Computed properties of Li2Ca2BrCl5 (P1)

Li2Ca2BrCl5 was modelled from LiCaCl3 (R3c; itself a constructed crystal) by replacing 16.7% of the Cl by Br in an ordered pattern.

Method
The geometry is from r2SCAN (500 eV cutoff). Values from the hybrid HSE06 and PBEsol follow a separate relaxation.

Computing times, on virtual CPUs of a shared AMD EPYC server
Method | k-points | One run
r2SCAN | 5×5×5 | 1.7 min on 1 CPU
PBEsol | 5×5×5 | 71 s on 1 CPU
DD-PBE0 | 3×3×3 | 75 s on 1 CPU
HSE06 | 3×3×3 | 76 s on 1 CPU
One run is the wall time to compute the 10-atom cell from scratch, at fixed geometry with those k-points, plus any analysis of its bands, orbitals and charges, which differs between methods. One run of DD-PBE0 leaves out the run for its permittivity. Semilocal runs correct the energies, forces and stresses of HSE06 for a coarse k-mesh, and a single run's time leaves them out.

The formation energy's elemental references include the Br2 molecule. The HSE06 k-mesh is coarse, which can put its gap about 0.05 eV off.

Properties
Band gap (eV): r2SCAN gives 6.09, HSE06 gives 6.56, PBEsol gives 5.33
Formation energy (eV/atom): r2SCAN gives −2.409, HSE06 gives −2.260, PBEsol gives −2.177
Volume per atom (Å³): r2SCAN gives 24.22, HSE06 gives 24.59, PBEsol gives 23.36
Mean static permittivity: r2SCAN gives 8.7, PBEsol gives 8.7
Bulk modulus (GPa): HSE06 gives 22, PBEsol gives 27
Harmonic-mean electron mass (m_e): HSE06 gives 0.409, PBEsol gives 0.415

In r2SCAN the gap is direct; the valence edge is mainly Br p and Cl p. The hybrid DD-PBE0 in a DFT program disagrees on the band gap, giving 8.21 eV.

Stability
At 0 K, r2SCAN finds no imaginary vibration at the zone centre. Its r2SCAN energy of mixing from LiCaCl3 and LiCaBr3 in the R3c structure is +3 meV/atom.

Structure
The crystal is triclinic, P1 (No. 1), with a = 6.713 Å, b = 6.748 Å, c = 7.201 Å, α = 62.9°, β = 89.5°, γ = 60.4°. Its sites are Li (0.019, 0.006, 0.996), (0.480, 0.022, 0.482); Br (0.626, 0.105, 0.792); Cl (0.284, 0.818, 0.800), (0.905, 0.469, 0.803), (0.118, 0.477, 0.300), (0.775, 0.098, 0.297), (0.393, 0.827, 0.294); Ca (0.184, 0.617, 0.589), (0.700, 0.593, 0.098).